Relaxed structures: Fm-3m KBr(100) on P63mc CdS(10-10)

4 cells of KBr(100) on 3 of CdS(10-10), with [001] along [0001]; the film is strained by +3.3% and −4.9% in the plane and +0.5% along its normal. The learned potential PET-MAD placed the film on the substrate, for up to three pairs of terminations. DFT then relaxed up to 6 Å on each side of the interface, with the rest of the substrate held and the rest of the film rigid, and the same atoms of each slab alone.

The interface (24 Br, 36 Cd, 24 K and 36 S atoms), relaxed in r2SCAN+rVV10:
120
Lattice="0 6.7608 0 -12.4477 0 0 0 0 51.84" pbc="T T F"
S -10.373 4.019 6.713
S -6.224 4.019 6.713
S -2.075 4.019 6.713
Cd -10.37 6.305 7.465
Cd -6.221 6.305 7.465
Cd -2.071 6.305 7.465
Cd -8.298 3.365 7.954
Cd -4.149 3.365 7.954
Cd 0 3.365 7.954
S -12.446 0.775 8.102
S -8.297 0.775 8.102
S -4.147 0.775 8.102
S -8.298 4.176 10.419
S -4.149 4.176 10.419
S 0 4.176 10.419
Cd -8.298 6.713 10.521
Cd -4.149 6.713 10.521
Cd 0 6.713 10.521
S -10.373 0.842 11.646
S -6.224 0.842 11.646
S -2.075 0.842 11.646
Cd -10.373 3.383 11.646
Cd -6.224 3.383 11.646
Cd -2.075 3.383 11.646
Cd -10.373 0.003 14.041
Cd -6.224 0.003 14.041
Cd -2.075 0.003 14.041
S -10.373 4.223 14.041
S -6.224 4.223 14.041
S -2.075 4.223 14.041
S -8.299 0.842 15.239
S -4.149 0.842 15.239
S 0 0.842 15.239
Cd -8.299 3.383 15.239
Cd -4.149 3.383 15.239
Cd 0 3.383 15.239
Cd -8.299 0.003 17.634
Cd -4.149 0.003 17.634
Cd 0 0.003 17.634
S -8.299 4.223 17.634
S -4.149 4.223 17.634
S 0 4.223 17.634
S -10.373 0.842 18.832
S -6.224 0.842 18.832
S -2.075 0.842 18.832
Cd -10.373 3.383 18.832
Cd -6.224 3.383 18.832
Cd -2.075 3.383 18.832
Cd -10.373 0.003 21.228
Cd -6.224 0.003 21.228
Cd -2.075 0.003 21.228
S -10.373 4.223 21.228
S -6.224 4.223 21.228
S -2.075 4.223 21.228
S 0 0.804 22.393
S -8.299 0.86 22.392
S -4.149 0.856 22.394
Cd 0 3.349 22.418
Cd -8.294 3.399 22.426
Cd -4.154 3.395 22.424
Cd -12.441 6.572 24.738
Cd -8.271 0.108 24.817
Cd -4.171 0.1 24.821
S -8.329 4.273 24.831
S -4.101 4.266 24.828
S -12.441 4.016 24.88
Cd -10.277 2.986 25.724
Cd -2.152 2.975 25.719
Cd -6.216 3.416 25.895
S -10.431 0.564 26.011
S -2.007 0.554 26.008
S -6.221 0.926 26.005
Br -6.186 4.804 28.386
K -12.414 1.719 28.611
K -9.313 5.731 28.552
K -3.055 5.717 28.571
Br -9.261 2.48 28.73
Br -3.116 2.472 28.748
Br -12.407 5.105 28.725
K -6.187 1.581 28.974
Br -12.403 1.924 31.941
K -12.401 5.313 31.93
Br -9.26 5.565 31.891
Br -3.095 5.553 31.9
K -9.312 2.172 31.973
K -3.047 2.157 31.982
K -6.179 5.208 31.958
Br -6.181 1.87 32.073
K -12.399 2.029 35.236
Br -9.287 2.029 35.236
K -6.176 2.029 35.236
Br -3.064 2.029 35.236
Br -12.399 5.409 35.236
K -9.287 5.409 35.236
Br -6.176 5.409 35.236
K -3.064 5.409 35.236
Br -12.399 2.029 38.525
K -9.287 2.029 38.525
Br -6.176 2.029 38.525
K -3.064 2.029 38.525
K -12.399 5.409 38.525
Br -9.287 5.409 38.525
K -6.176 5.409 38.525
Br -3.064 5.409 38.525
K -12.392 2.035 41.814
Br -9.28 2.029 41.805
K -6.168 2.035 41.814
Br -3.056 2.029 41.805
Br -12.392 5.41 41.805
K -9.28 5.415 41.814
Br -6.168 5.41 41.805
K -3.057 5.415 41.814
Br -12.397 2.03 45.1
K -9.286 2.03 45.071
Br -6.173 2.03 45.1
K -3.062 2.03 45.071
K -12.398 5.41 45.071
Br -9.285 5.41 45.1
K -6.174 5.41 45.071
Br -3.061 5.41 45.1

The strained slab of Fm-3m KBr(100) alone (24 Br and 24 K atoms), relaxed in r2SCAN+rVV10:
48
Lattice="0 6.7608 0 -12.4477 0 0 0 0 30.24" pbc="T T F"
K -12.389 2.013 6.943
Br -9.276 2.012 6.903
K -6.164 2.021 6.915
Br -3.051 2.012 6.901
Br -12.387 5.397 6.91
K -9.277 5.393 6.942
Br -6.163 5.409 6.899
K -3.051 5.392 6.941
Br -12.389 2.012 10.203
K -9.276 2.024 10.182
Br -6.165 2.016 10.192
K -3.055 2.024 10.182
K -12.389 5.383 10.192
Br -9.278 5.395 10.203
K -6.166 5.388 10.191
Br -3.053 5.392 10.203
K -12.393 2.015 13.477
Br -9.281 2.015 13.477
K -6.17 2.015 13.477
Br -3.058 2.015 13.477
Br -12.393 5.395 13.477
K -9.281 5.395 13.477
Br -6.17 5.395 13.477
K -3.058 5.395 13.477
Br -12.393 2.015 16.766
K -9.281 2.015 16.766
Br -6.17 2.015 16.766
K -3.058 2.015 16.766
K -12.393 5.395 16.766
Br -9.281 5.395 16.766
K -6.17 5.395 16.766
Br -3.058 5.395 16.766
Br -9.274 2.016 20.045
Br -3.05 2.016 20.045
Br -12.386 5.396 20.045
Br -6.162 5.396 20.045
K -12.386 2.021 20.054
K -6.162 2.021 20.054
K -9.274 5.401 20.054
K -3.05 5.401 20.054
Br -12.391 2.016 23.341
K -9.28 2.016 23.311
Br -6.167 2.016 23.341
K -3.056 2.016 23.311
K -12.392 5.397 23.311
Br -9.279 5.396 23.341
K -6.168 5.397 23.311
Br -3.055 5.396 23.341
